Relaxed surfaces of SiMn2Co (F-43m)

Miller indices refer to the conventional cell with roughly a = 5.6 Å. A slab's termination, or an adsorbate's site, needn't be the most stable one. Unless it was free, the lattice is the bulk crystal's, which may come from another functional.

A (110) slab (5 Co, 10 Mn and 5 Si atoms, net moment 10 μB), relaxed in RPBE:
20
Lattice="4.0067 0 0 0 5.6663 0 0 0 22.2934" pbc="T T F"
Mn 0 2.839 7.038
Mn 2.003 1.365 7.083
Si 0 5.545 7.098
Co 2.003 4.305 7.233
Co 0 1.435 9.129
Si 2.003 2.863 9.142
Mn 2.003 0.031 9.152
Mn 0 4.243 9.167
Si 0 0.022 11.147
Mn 2.003 1.457 11.147
Mn 0 2.84 11.147
Co 2.003 4.26 11.147
Mn 2.003 0.031 13.142
Mn 0 4.243 13.126
Co 0 1.435 13.164
Si 2.003 2.863 13.152
Co 2.003 4.305 15.061
Mn 2.003 1.365 15.21
Si 0 5.545 15.196
Mn 0 2.839 15.256

A (110) slab with C added as an adsorbate (1 C, 10 Co, 20 Mn and 10 Si atoms, net moment 25.6 μB), relaxed in RPBE with the first 24 atoms held:
41
Lattice="4.0067 5.6663 0 -4.0067 5.6663 0 0 0 22.2934" pbc="T T F"
Mn 0 2.839 5.788
Si 0 5.545 5.848
Mn -2.003 7.031 5.833
Mn 2.003 7.031 5.833
Mn 0 8.505 5.788
Si 0 11.211 5.848
Co -2.003 4.305 5.983
Co 2.003 4.305 5.983
Co 0 1.435 7.879
Si -2.003 2.863 7.892
Si 2.003 2.863 7.892
Mn 0 4.243 7.917
Mn -2.003 5.697 7.902
Mn 2.003 5.697 7.902
Co 0 7.102 7.879
Mn 0 9.909 7.917
Si 0 0.022 9.897
Mn 0 2.84 9.897
Co -2.003 4.26 9.897
Co 2.003 4.26 9.897
Si 0 5.688 9.897
Mn -2.003 7.123 9.897
Mn 2.003 7.123 9.897
Mn 0 8.506 9.897
Co -0.013 1.432 11.9
Si 2.002 2.854 11.868
Mn -0.028 4.225 11.882
Mn -2.004 5.725 11.873
Co 0.011 7.099 11.901
Si 2.003 8.494 11.913
Mn 0.026 9.891 11.882
Mn 2.002 5.688 11.966
Co 2.002 4.168 13.815
Co -2.006 4.379 13.827
Si 0.006 5.544 13.871
Si -0.009 11.212 13.87
Mn -0.131 2.744 14.049
Mn -2.005 7.096 13.975
Mn 0.125 8.414 14.052
Mn 2.001 6.57 14.697
C 2 8.433 14.737

A (110) slab with O added as an adsorbate (10 Co, 20 Mn, 1 O and 10 Si atoms, net moment 19.1 μB), relaxed in RPBE with the first 24 atoms held:
41
Lattice="4.0067 5.6663 0 -4.0067 5.6663 0 0 0 22.2934" pbc="T T F"
Mn 0 2.839 5.788
Si 0 5.545 5.848
Mn -2.003 7.031 5.833
Mn 2.003 7.031 5.833
Mn 0 8.505 5.788
Si 0 11.211 5.848
Co -2.003 4.305 5.983
Co 2.003 4.305 5.983
Co 0 1.435 7.879
Si -2.003 2.863 7.892
Si 2.003 2.863 7.892
Mn 0 4.243 7.917
Mn -2.003 5.697 7.902
Mn 2.003 5.697 7.902
Co 0 7.102 7.879
Mn 0 9.909 7.917
Si 0 0.022 9.897
Mn 0 2.84 9.897
Co -2.003 4.26 9.897
Co 2.003 4.26 9.897
Si 0 5.688 9.897
Mn -2.003 7.123 9.897
Mn 2.003 7.123 9.897
Mn 0 8.506 9.897
Co 0.022 1.453 11.94
Si 2.007 2.85 11.876
Si -2.001 2.855 11.891
Mn 0.025 4.24 11.879
Mn -1.999 5.663 11.894
Mn 2.008 5.745 11.882
Co -0.015 7.119 11.942
Mn -0.017 9.905 11.878
Co -1.997 4.227 13.8
Co 2.007 4.411 13.793
Si 0.006 5.541 13.917
Si 0.004 11.208 13.915
Mn -1.998 6.846 14.005
Mn 2.009 7.127 14.011
Mn 0.113 2.863 14.173
Mn -0.101 8.529 14.178
O -1.996 8.472 14.992

A (110) slab with O added as an adsorbate (10 Co, 20 Mn, 1 O and 10 Si atoms, net moment 18.4 μB), relaxed in RPBE with the first 24 atoms held:
41
Lattice="4.0067 5.6663 0 -4.0067 5.6663 0 0 0 22.2934" pbc="T T F"
Mn 0 2.839 5.788
Si 0 5.545 5.848
Mn -2.003 7.031 5.833
Mn 2.003 7.031 5.833
Mn 0 8.505 5.788
Si 0 11.211 5.848
Co -2.003 4.305 5.983
Co 2.003 4.305 5.983
Co 0 1.435 7.879
Si -2.003 2.863 7.892
Si 2.003 2.863 7.892
Mn 0 4.243 7.917
Mn -2.003 5.697 7.902
Mn 2.003 5.697 7.902
Co 0 7.102 7.879
Mn 0 9.909 7.917
Si 0 0.022 9.897
Mn 0 2.84 9.897
Co -2.003 4.26 9.897
Co 2.003 4.26 9.897
Si 0 5.688 9.897
Mn -2.003 7.123 9.897
Mn 2.003 7.123 9.897
Mn 0 8.506 9.897
Co -0.011 1.429 11.885
Si -1.999 2.841 11.918
Si 1.985 2.818 11.896
Mn -0.016 4.235 11.86
Mn -2.013 5.708 11.903
Mn 2.009 5.694 11.899
Co 0.019 7.095 11.926
Mn -0.017 9.901 11.886
Co 1.928 4.205 13.754
Co -2.084 4.312 13.802
Si -0.055 5.483 13.932
Mn -0.099 2.846 14.015
Mn -2.047 7.029 14.043
Mn 1.875 6.988 14.006
Mn -0.048 8.495 14.036
Si -0.108 11.062 14.057
O -0.449 1.163 15.036

A (110) slab (10 Co, 20 Mn and 10 Si atoms, net moment 19.9 μB), relaxed in RPBE with the first 24 atoms held:
40
Lattice="4.0067 5.6663 0 -4.0067 5.6663 0 0 0 22.2934" pbc="T T F"
Mn 0 2.839 5.788
Si 0 5.545 5.848
Mn -2.003 7.031 5.833
Mn 2.003 7.031 5.833
Mn 0 8.505 5.788
Si 0 11.211 5.848
Co -2.003 4.305 5.983
Co 2.003 4.305 5.983
Co 0 1.435 7.879
Si -2.003 2.863 7.892
Si 2.003 2.863 7.892
Mn 0 4.243 7.917
Mn -2.003 5.697 7.902
Mn 2.003 5.697 7.902
Co 0 7.102 7.879
Mn 0 9.909 7.917
Si 0 0.022 9.897
Mn 0 2.84 9.897
Co -2.003 4.26 9.897
Co 2.003 4.26 9.897
Si 0 5.688 9.897
Mn -2.003 7.123 9.897
Mn 2.003 7.123 9.897
Mn 0 8.506 9.897
Co -0.001 1.435 11.915
Si -2.003 2.862 11.902
Si 2.003 2.86 11.903
Mn 0 4.243 11.878
Mn -2.003 5.698 11.889
Mn 2.003 5.695 11.894
Co 0.001 7.102 11.915
Mn 0 9.91 11.878
Co -2.003 4.301 13.805
Co 2.003 4.303 13.816
Si -0.005 5.541 13.95
Si 0.005 11.207 13.95
Mn 0.001 2.838 14.007
Mn -2.003 7.029 13.966
Mn 2.003 7.026 13.965
Mn -0.001 8.504 14.007
